Relaxed surfaces of Rb2Cd5As4 (Cmcm)

Miller indices refer to the conventional cell with roughly a = 12.4 Å, b = 7.6 Å, c = 12.5 Å. A slab's termination, or an adsorbate's site, needn't be the most stable one. Unless it was free, the lattice is the bulk crystal's, which may come from another functional.

A (111) slab (16 As, 20 Cd and 8 Rb atoms), relaxed in RPBE with the first 20 atoms held:
44
Lattice="7.5385 0 0 3.3746 14.5587 0 0 0 27.2923" pbc="T T F"
As 2.98 8.035 11.337
As 5.347 0.542 11.747
Rb 1.961 1.968 11.865
Cd 4.112 5.496 12.078
Cd 2.714 10.606 12.194
Cd 7.502 12.638 12.341
Rb 6.366 8.946 12.44
As 6.846 5.176 12.689
As 4.823 12.412 12.773
Cd 5.614 2.714 13.367
Cd 10.253 13.919 13.925
As 3.505 4.221 14.519
As 9.02 11.456 14.603
Rb 1.961 7.686 14.852
Cd 8.364 3.995 14.951
Cd 5.614 6.027 15.098
Cd 4.216 11.137 15.214
Rb 2.992 0.106 15.428
As 7.144 1.532 15.546
As 5.347 8.598 15.955
As 6.991 7.227 8.314
As 1.564 0.021 8.388
Rb 4.8 10.937 8.402
Cd 2.5 2.457 8.539
Rb 6.292 3.483 9.222
Cd 8.343 9.256 9.241
Cd 4.593 7.173 9.35
As 3.023 4.801 9.539
Cd 7.235 13.925 9.54
As 8.874 11.768 9.893
Cd 8.401 6.248 10.517
Cd 3.339 13.795 10.539
Cd 4.988 2.838 16.753
Cd 7.465 10.385 16.775
As 6.992 4.864 17.399
Cd 1.092 2.708 17.752
As 5.305 11.832 17.754
Cd 3.734 9.46 17.942
Cd 7.523 7.376 18.052
Rb 9.575 13.15 18.071
Cd 5.828 14.176 18.753
As 3.389 2.053 18.904
Rb 3.528 5.695 18.89
As 8.875 9.406 18.978

A (111) slab (16 As, 20 Cd and 8 Rb atoms), relaxed in RPBE with the first 22 atoms held:
44
Lattice="7.5385 0 0 3.3746 14.5587 0 0 0 27.2923" pbc="T T F"
As 1.564 0.021 7.138
As 6.991 7.227 7.064
Rb 4.8 10.937 7.152
Cd 2.5 2.457 7.289
Rb 6.292 3.483 7.972
Cd 8.343 9.256 7.991
Cd 4.593 7.173 8.1
As 3.023 4.801 8.289
Cd 7.235 13.925 8.29
As 8.874 11.768 8.643
Cd 8.401 6.248 9.267
Cd 3.339 13.795 9.289
As 2.98 8.035 10.087
As 5.347 0.542 10.497
Rb 1.961 1.968 10.615
Cd 4.112 5.496 10.828
Cd 2.714 10.606 10.944
Cd 7.502 12.638 11.091
Rb 6.366 8.946 11.19
As 6.846 5.176 11.439
As 4.823 12.412 11.523
Cd 5.614 2.714 12.117
Cd 10.192 13.877 12.734
As 3.437 4.149 13.286
As 9.002 11.42 13.332
Rb 2.042 7.644 13.489
Cd 8.234 4.058 13.632
Rb 3.096 0.097 13.875
Cd 5.53 5.935 13.896
Cd 4.292 11.331 14.019
As 7.069 1.49 14.363
As 5.49 8.529 14.757
Cd 4.953 2.841 15.557
Cd 7.539 10.454 15.555
As 6.995 4.846 16.16
Cd 1.104 2.696 16.414
As 5.336 11.82 16.516
Cd 3.721 9.371 16.563
Cd 7.434 7.443 16.66
Rb 9.609 13.147 16.965
Cd 5.857 14.231 17.295
As 3.356 2.076 17.668
Rb 3.339 5.705 17.665
As 8.929 9.363 17.704

A (111) slab with O added as an adsorbate (16 As, 20 Cd, 1 O and 8 Rb atoms), relaxed in RPBE with the first 22 atoms held:
45
Lattice="7.5385 0 0 3.3746 14.5587 0 0 0 27.2923" pbc="T T F"
As 1.564 0.021 7.138
As 6.991 7.227 7.064
Rb 4.8 10.937 7.152
Cd 2.5 2.457 7.289
Rb 6.292 3.483 7.972
Cd 8.343 9.256 7.991
Cd 4.593 7.173 8.1
As 3.023 4.801 8.289
Cd 7.235 13.925 8.29
As 8.874 11.768 8.643
Cd 8.401 6.248 9.267
Cd 3.339 13.795 9.289
As 2.98 8.035 10.087
As 5.347 0.542 10.497
Rb 1.961 1.968 10.615
Cd 4.112 5.496 10.828
Cd 2.714 10.606 10.944
Cd 7.502 12.638 11.091
Rb 6.366 8.946 11.19
As 6.846 5.176 11.439
As 4.823 12.412 11.523
Cd 5.614 2.714 12.117
Cd 10.216 13.892 12.734
As 3.485 4.205 13.309
As 8.946 11.455 13.322
Cd 8.288 4.055 13.601
Rb 2.061 7.658 13.622
Cd 5.66 6.02 13.837
Rb 3.041 0.061 13.913
Cd 4.164 11.189 14.008
As 7.1 1.528 14.361
As 5.496 8.621 14.732
Cd 4.961 2.869 15.536
Cd 7.553 10.397 15.521
As 7.009 4.922 16.126
Cd 1.152 2.83 16.425
As 5.345 11.939 16.415
O 5.085 8.151 16.496
Rb 9.517 13.346 16.802
Cd 7.487 7.407 17.001
Cd 3.708 9.873 17.149
Cd 5.773 14.302 17.386
Rb 3.692 5.953 17.634
As 3.37 2.126 17.672
As 8.738 9.566 17.851

A (111) slab (16 As, 20 Cd and 8 Rb atoms), relaxed in RPBE with the first 22 atoms held:
44
Lattice="7.5385 0 0 3.3746 14.5587 0 0 0 27.2923" pbc="T T F"
As 1.564 0.021 7.138
As 6.991 7.227 7.064
Rb 4.8 10.937 7.152
Cd 2.5 2.457 7.289
Rb 6.292 3.483 7.972
Cd 8.343 9.256 7.991
Cd 4.593 7.173 8.1
As 3.023 4.801 8.289
Cd 7.235 13.925 8.29
As 8.874 11.768 8.643
Cd 8.401 6.248 9.267
Cd 3.339 13.795 9.289
As 2.98 8.035 10.087
As 5.347 0.542 10.497
Rb 1.961 1.968 10.615
Cd 4.112 5.496 10.828
Cd 2.714 10.606 10.944
Cd 7.502 12.638 11.091
Rb 6.366 8.946 11.19
As 6.846 5.176 11.439
As 4.823 12.412 11.523
Cd 5.614 2.714 12.117
Cd 10.28 13.944 12.719
As 3.46 4.166 13.308
As 8.961 11.458 13.275
Rb 1.992 7.667 13.524
Cd 8.249 3.93 13.759
Cd 5.517 6.067 13.795
Rb 6.879 14.514 13.94
Cd 4.216 11.443 14.011
As 7.089 1.448 14.498
As 5.328 8.57 14.883
Cd 7.393 10.581 15.446
Cd 4.884 2.911 15.593
As 6.94 4.975 16.194
Cd 1.292 0.224 16.431
As 5.159 12.127 16.448
Cd 3.546 9.887 16.598
Cd 7.323 7.594 16.679
Cd 1.236 3.321 16.958
Rb 3.632 6.171 17.506
As 3.269 1.869 17.556
As 8.736 9.566 17.692
Rb 8.309 13.118 18.068
